Relaxed structures: I-42d ZnSnP2(100) on C2/c Ba2ZnO3(001)

1 cell of ZnSnP2(100) on 2 of Ba2ZnO3(001), with [010] along [100]; the film is strained by +3.1% and +0.4% in the plane and −1.7% along its normal. The learned potential PET-MAD placed the film on the substrate, for up to three pairs of terminations. DFT then relaxed up to 6 Å on each side of the interface, with the rest of the substrate held and the rest of the film rigid, and the same atoms of each slab alone.

The interface (24 Ba, 36 O, 32 P, 16 Sn and 28 Zn atoms), relaxed in r2SCAN+rVV10:
136
Lattice="5.8028 0 0 0 11.3282 0 0 0 56" pbc="T T F"
O 0.705 4.355 7.507
O 3.606 10.02 7.507
Ba 3.178 4.28 7.822
Ba 0.277 9.944 7.822
O 2.915 1.947 8.67
O 0.014 7.611 8.67
Zn 3.253 0.021 8.839
Zn 0.351 5.685 8.839
Ba 0.329 2.322 8.881
Ba 3.23 7.986 8.881
O 4.865 4.572 9.999
O 2.006 5.615 9.965
O 1.963 10.236 9.999
O 4.907 11.279 9.965
Zn 3.605 5.649 11.084
Zn 0.703 11.313 11.084
Ba 3.586 2.306 11.269
Ba 0.684 7.97 11.269
O 0.955 1.919 11.482
O 3.857 7.583 11.482
Ba 0.692 4.479 12.191
Ba 3.593 10.143 12.191
O 3.439 4.546 12.726
O 0.537 10.21 12.726
O 3.748 1.118 13.588
O 0.846 6.782 13.588
Ba 0.7 1.177 14.1
Ba 3.602 6.841 14.1
O 0.402 3.725 14.823
O 3.303 9.389 14.823
Ba 3.605 3.339 15.071
Ba 0.704 9.003 15.071
Zn 0.693 5.641 15.204
Zn 3.594 11.305 15.204
O 2.332 1.077 16.29
O 2.332 5.631 16.29
O 5.234 6.741 16.29
O 5.234 11.295 16.29
Zn 3.972 5.641 17.377
Zn 1.07 11.305 17.377
Ba 1.06 3.339 17.51
Ba 3.961 9.003 17.51
O 4.263 3.725 17.758
O 1.361 9.389 17.758
Ba 3.964 1.177 18.48
Ba 1.063 6.841 18.48
O 0.917 1.118 18.993
O 3.818 6.782 18.993
O 1.226 4.546 19.855
O 4.127 10.21 19.855
Ba 1.139 10.202 20.347
Ba 3.973 4.427 20.413
O 3.687 1.882 21.121
O 0.862 7.639 21.059
Ba 4.09 8.016 21.303
Ba 1.022 2.292 21.354
Zn 1.119 5.707 21.431
Zn 3.951 11.29 21.481
O 5.679 11.288 22.386
O 5.642 4.712 22.532
O 2.71 5.798 22.604
O 2.694 10.373 22.808
Ba 1.52 8.112 23.536
Zn 4.407 5.779 23.599
Zn 1.26 0.044 23.793
O 1.72 1.921 23.871
O 4.729 7.641 23.926
Ba 4.24 1.444 24.033
Ba 1.474 4.26 24.525
O 4.151 4.263 24.982
O 0.25 10.934 25.496
Ba 4.676 8.878 26.029
P 4.595 3.582 26.383
P 1.422 6.885 26.446
Zn 0.607 0.416 27.199
Sn 2.62 2.362 27.675
Sn 0.002 5.377 27.826
Zn 2.423 7.858 28.233
P 4.616 1.233 28.872
P 1.499 9.893 28.852
P 4.323 6.933 29.164
P 1.529 4.03 29.297
Zn 0.045 2.598 30.434
Sn 3.075 11.197 30.376
Zn 2.954 5.473 30.51
Sn 0.085 8.432 30.458
P 4.436 4.061 31.711
P 1.452 1.224 31.81
P 1.623 6.951 31.833
P 4.413 9.767 31.963
Sn 2.961 2.691 33.219
Sn 0.059 5.515 33.22
Zn 2.96 8.348 33.217
Zn 0.06 11.189 33.217
P 1.509 9.769 34.471
P 4.524 1.27 34.601
P 4.298 6.938 34.599
P 1.512 4.103 34.729
Zn 0.059 2.684 35.984
Zn 2.962 5.525 35.984
Sn 0.06 8.355 35.986
Sn 2.96 11.179 35.987
P 4.411 4.105 37.237
P 1.397 1.274 37.365
P 1.623 6.934 37.368
P 4.413 9.767 37.495
Zn 2.96 8.348 38.75
Zn 0.06 11.189 38.75
Sn 2.961 2.691 38.752
Sn 0.059 5.515 38.753
P 1.509 9.769 40.003
P 4.524 1.27 40.134
P 4.298 6.938 40.132
P 1.512 4.103 40.261
Zn 0.059 2.684 41.516
Zn 2.962 5.525 41.516
Sn 0.06 8.355 41.518
Sn 2.96 11.179 41.519
P 4.411 4.105 42.77
P 1.397 1.274 42.898
P 1.623 6.934 42.9
P 4.413 9.767 43.028
Zn 3.004 8.349 44.234
Sn 2.931 2.732 44.279
Sn 5.796 5.526 44.323
Zn 0.063 11.185 44.301
P 1.602 9.752 45.413
P 4.413 1.283 45.645
P 4.378 7.077 45.74
P 1.459 4.092 45.904
Zn 2.424 6.158 46.634
Zn 0.369 2.145 46.879
Sn 0.536 8.2 47.1
Sn 3.065 10.996 47.093
P 0.981 0.517 48.459
P 5.286 10.242 48.504

The strained slab of I-42d ZnSnP2(100) alone (32 P, 16 Sn and 16 Zn atoms), relaxed in r2SCAN+rVV10:
64
Lattice="5.8028 0 0 0 11.3282 0 0 0 35.84" pbc="T T F"
P 3.547 4.537 6.785
P 2.012 6.153 6.838
Sn 2.511 2.53 8.223
Sn 5.745 5.309 8.223
Zn 2.618 7.762 8.428
Zn 0.633 0.499 8.629
P 1.565 9.735 9.344
P 4.47 1.387 9.532
P 4.398 6.925 9.644
P 1.401 4.059 9.897
Sn 3.058 11.141 10.925
Zn 2.942 5.511 10.978
Sn 0.093 8.395 10.986
Zn 5.8 2.636 11.086
P 4.376 4.097 12.273
P 1.433 1.194 12.355
P 1.632 6.943 12.377
P 4.416 9.747 12.509
Sn 2.963 2.671 13.765
Sn 0.061 5.495 13.767
Zn 2.962 8.329 13.763
Zn 0.062 11.169 13.763
P 1.511 9.749 15.017
P 4.526 1.25 15.147
P 4.301 6.918 15.145
P 1.514 4.083 15.275
Zn 0.061 2.664 16.53
Zn 2.964 5.505 16.529
Sn 0.062 8.335 16.532
Sn 2.962 11.159 16.533
P 4.413 4.085 17.783
P 1.399 1.254 17.911
P 1.625 6.914 17.914
P 4.416 9.747 18.041
Sn 2.963 2.671 19.298
Sn 0.061 5.495 19.299
Zn 2.962 8.329 19.296
Zn 0.062 11.169 19.296
P 1.511 9.749 20.549
P 4.526 1.25 20.68
P 4.301 6.918 20.678
P 1.514 4.083 20.808
Zn 0.061 2.664 22.062
Zn 2.964 5.505 22.062
Sn 0.062 8.335 22.064
Sn 2.962 11.159 22.065
P 4.413 4.085 23.316
P 1.399 1.254 23.444
P 1.625 6.914 23.446
P 4.416 9.747 23.574
Sn 2.933 2.712 24.825
Zn 3.006 8.33 24.78
Zn 0.065 11.165 24.847
Sn 5.798 5.506 24.869
P 1.604 9.732 25.959
P 4.415 1.263 26.192
P 4.38 7.057 26.286
P 1.461 4.072 26.45
Zn 2.426 6.138 27.18
Zn 0.371 2.125 27.425
Sn 0.538 8.18 27.646
Sn 3.068 10.976 27.639
P 0.983 0.498 29.005
P 5.288 10.222 29.05
